Relaxed point defects in InS (I4/mmm)

Each is one defect in a periodic cell, named by the atoms that it adds and removes. Nearby atoms may have rearranged, and its site needn't be the most stable one. Unless it was free, the lattice is the bulk crystal's, which may come from another functional.

One interstitial As atom (AsIn24S24, charge -1), relaxed in r2SCAN:
49
Lattice="7.9621 -7.9621 0 0 0 -11.2717 9.9527 1.9905 -5.6359" pbc="T T T"
In 13.983 -2.215 -15.488
S 11.908 -0.086 -15.166
S 10.072 -6.032 -12.977
S 13.904 -5.998 -12.984
S 13.862 -2.034 -12.956
S 9.976 1.948 -12.973
S 10.077 -2.2 -12.86
S 5.821 -2.225 -12.82
In 11.947 -3.91 -12.615
In 7.969 -3.798 -12.598
In 3.953 0.04 -12.641
In 7.954 0.382 -12.498
In 12.046 -4.249 -9.892
In 16.008 -4.168 -9.855
In 7.984 -0.381 -9.892
In 11.869 -0.304 -9.89
In 4.157 -0.182 -9.866
In 0.387 -0.054 -9.889
In 7.952 -4.217 -9.845
S 13.927 -6.039 -9.557
S 13.92 -2.095 -9.554
S 9.988 1.95 -9.562
S 9.955 -5.988 -9.491
S 5.991 -5.864 -9.498
S 5.944 -2.063 -9.495
S 9.962 -2.083 -9.538
S 11.898 -3.988 -7.392
S 3.892 -0.075 -7.357
S 11.988 -0.052 -7.385
S 7.967 -0.024 -7.45
S 15.892 -4.076 -7.331
S 8.004 -4.003 -7.302
In 10.042 -5.857 -6.959
In 13.953 -5.843 -7.042
In 5.94 -5.745 -6.986
In 1.987 -1.871 -6.994
In 6.03 -1.875 -6.959
In 9.937 -1.924 -7
In 13.868 -1.926 -6.984
S 7.961 1.072 -4.589
In 13.547 -6.049 -4.272
In 9.783 -6.108 -4.208
In 5.744 -2.179 -4.175
In 10.076 -2.143 -4.217
S 11.96 -4.02 -3.907
S 4.012 -0.087 -3.91
S 7.963 -4.148 -3.832
As 7.918 -0.797 -3.53
In 8.01 -7.818 -1.401

One interstitial As atom (AsIn24S24, charge +1), loosely relaxed in r2SCAN:
49
Lattice="7.9621 -7.9621 0 0 0 -11.2717 9.9527 1.9905 -5.6359" pbc="T T T"
In 13.785 -2.114 -15.551
In 9.826 1.928 -15.481
S 15.876 -3.958 -15.133
S 7.834 0.156 -15.04
S 9.986 -5.899 -13.012
S 5.981 -1.959 -12.984
S 13.893 -1.975 -13.012
S 13.846 -5.832 -12.918
S 9.917 -1.958 -12.904
In 11.894 -3.723 -12.65
In 3.923 0.205 -12.657
In 15.734 -3.824 -12.613
In 7.916 -3.688 -12.6
In 7.838 0.331 -12.551
In 12.02 -4.365 -9.956
In 7.867 -4.262 -9.906
In 15.96 -4.24 -9.871
S 9.977 -1.94 -9.87
In 4.006 -0.236 -9.901
In 12.027 -0.244 -9.95
In 7.978 -0.241 -9.831
S 2.013 -1.962 -9.58
S 9.932 -5.986 -9.548
S 14.007 -6.018 -9.485
S 5.999 -2.001 -9.506
S 13.93 -2.014 -9.544
S 9.908 1.971 -9.454
In 10.039 -2.547 -7.543
S 11.957 -4.078 -7.417
S 7.987 -4.022 -7.371
S 3.978 -0.009 -7.372
S 7.971 -7.936 -7.325
S 7.826 -0.051 -7.232
In 9.918 -5.988 -7.017
In 5.879 -1.844 -6.981
In 1.971 -1.736 -7.046
In 14.111 -5.826 -6.944
As 9.859 -0.621 -5.954
In 9.951 -6.27 -4.252
In 13.869 -6.102 -4.194
In 5.928 -2.207 -4.231
In 9.806 -2.397 -4.044
S 7.892 -4.045 -3.856
S 11.894 -3.969 -3.942
S 4.064 0.089 -3.929
S 2.216 -1.783 -1.849
S 5.929 -5.897 -1.72
In 3.993 -3.691 -1.393
In 8.006 -7.51 -1.326

One interstitial As atom (AsIn24S24, charge +3), loosely relaxed in r2SCAN:
49
Lattice="7.9621 -7.9621 0 0 0 -11.2717 9.9527 1.9905 -5.6359" pbc="T T T"
In 13.953 -2.174 -15.595
In 9.817 1.928 -15.636
S 15.933 -4.003 -15.184
S 5.946 -1.939 -13.054
S 9.952 -5.976 -13.046
S 13.9 -5.964 -13.022
S 9.849 -1.935 -13.047
In 11.92 -4.333 -12.768
In 7.882 -3.809 -12.657
In 3.998 0.112 -12.745
In 8.059 0.092 -12.672
In 11.935 -1.65 -11.475
In 4.159 -0.068 -10.022
In 8.019 -4.086 -9.902
In 15.843 -4.02 -9.91
In 7.972 -0.205 -9.915
In 11.92 -4.266 -9.825
S 2.008 -1.841 -9.835
S 9.949 -5.908 -9.594
S 5.974 -1.918 -9.586
S 13.893 -5.956 -9.525
S 9.799 -2.087 -9.514
As 2.015 -1.419 -7.651
S 0.191 -0.026 -7.46
S 3.805 -0.008 -7.484
S 7.877 -3.965 -7.368
S 4.074 -3.903 -7.427
S 7.964 0.078 -7.407
S 11.953 -3.885 -7.35
S 11.927 0.009 -7.273
In 9.939 -5.602 -7.064
In 5.949 -1.813 -7.063
In 5.938 -5.725 -7.038
In 13.935 -5.606 -7.009
In 9.864 -1.719 -7.025
In 14.019 -6.087 -4.283
In 9.915 -5.964 -4.318
In 9.939 -2.199 -4.301
In 5.971 -2.111 -4.306
In 1.963 -1.561 -4.08
S 7.984 -7.876 -3.968
S 11.941 -3.902 -3.953
S 3.954 0.06 -4
S 4.14 -4.059 -3.936
S 7.943 -3.952 -3.916
S 7.939 0.078 -3.919
S 5.977 -5.958 -1.735
In 7.833 -7.784 -1.449
In 3.982 -3.725 -1.433

One interstitial As atom (AsIn24S24, atomic moments summing to 0.7 μB), relaxed in r2SCAN:
49
Lattice="7.9621 -7.9621 0 0 0 -11.2717 9.9527 1.9905 -5.6359" pbc="T T T"
In 14.009 -2.193 -15.481
S 11.92 -0.082 -15.158
S 10.062 -6.028 -12.977
S 13.899 -5.984 -12.982
S 9.978 1.964 -12.976
S 5.837 -2.204 -12.879
S 10.052 -2.188 -12.907
S 13.869 -2.017 -12.949
In 11.953 -3.886 -12.612
In 7.966 -3.814 -12.603
In 3.954 0.059 -12.636
In 7.954 0.429 -12.48
In 12.042 -4.24 -9.885
In 7.989 -0.398 -9.908
In 11.858 -0.284 -9.878
In 4.148 -0.185 -9.863
In 0.392 -0.045 -9.872
In 7.954 -4.219 -9.849
In 15.996 -4.178 -9.845
S 9.977 1.935 -9.552
S 9.95 -5.978 -9.476
S 13.914 -6.04 -9.549
S 5.993 -5.865 -9.49
S 5.939 -2.066 -9.506
S 9.97 -2.091 -9.549
S 13.905 -2.103 -9.546
S 7.964 -0.05 -7.472
S 11.902 -3.99 -7.376
S 11.952 -0.06 -7.366
S 15.89 -4.099 -7.308
S 7.996 -3.968 -7.306
S 3.922 -0.064 -7.347
In 13.942 -5.85 -7.038
In 5.944 -5.739 -6.976
In 2.005 -1.864 -6.989
In 6.05 -1.879 -6.975
In 9.922 -1.919 -7.014
In 10.049 -5.852 -6.945
S 7.963 1.015 -4.637
In 9.77 -6.126 -4.205
In 13.551 -6.052 -4.249
In 5.735 -2.219 -4.206
In 10.092 -2.195 -4.235
S 11.988 -4.015 -3.904
S 4.003 -0.091 -3.902
S 7.951 -4.164 -3.834
As 7.925 -0.784 -3.493
In 8.022 -7.813 -1.399
In 3.918 -3.91 -1.353

One interstitial As atom (AsIn24S24, charge +2, atomic moments summing to 0.7 μB), loosely relaxed in r2SCAN:
49
Lattice="7.9621 -7.9621 0 0 0 -11.2717 9.9527 1.9905 -5.6359" pbc="T T T"
In 17.819 -5.97 -15.458
In 13.814 -2.122 -15.529
S 15.879 -3.963 -15.133
S 9.993 -5.868 -13.016
S 13.884 -5.896 -12.974
S 5.967 -1.951 -13
S 13.904 -1.962 -12.999
S 9.942 -1.936 -12.915
In 15.718 -3.838 -12.614
In 11.903 -3.708 -12.649
In 7.923 -3.634 -12.615
In 3.923 0.264 -12.61
In 7.876 0.29 -12.61
In 7.869 -4.258 -9.921
In 12.02 -4.33 -9.947
In 15.951 -4.257 -9.885
In 7.973 -0.252 -9.885
In 11.957 -0.279 -9.926
In 4.01 -0.248 -9.886
S 9.95 -1.985 -9.825
S 2.01 -1.946 -9.553
S 9.927 -5.971 -9.537
S 13.977 -6.015 -9.498
S 5.988 -1.992 -9.51
S 13.898 -1.985 -9.521
S 17.874 -5.967 -9.43
In 9.961 -2.605 -7.475
S 11.951 -4.067 -7.401
S 7.941 -4.04 -7.365
S 3.973 -0.009 -7.36
S 7.956 -7.933 -7.305
S 7.881 -0.026 -7.309
In 9.96 -6.01 -7.008
In 14.099 -5.85 -6.966
In 5.908 -1.86 -6.985
In 1.959 -1.724 -7.016
As 9.974 -0.466 -6.052
In 9.931 -6.272 -4.25
In 13.87 -6.21 -4.225
In 5.923 -2.223 -4.24
In 9.895 -2.37 -4.07
S 7.938 -3.995 -3.885
S 11.926 -3.971 -3.939
S 3.989 0.006 -3.862
S 7.926 0.081 -3.848
S 5.891 -5.877 -1.738
S 2.068 -1.875 -1.75
In 4.008 -3.738 -1.369
In 7.969 -7.395 -1.311
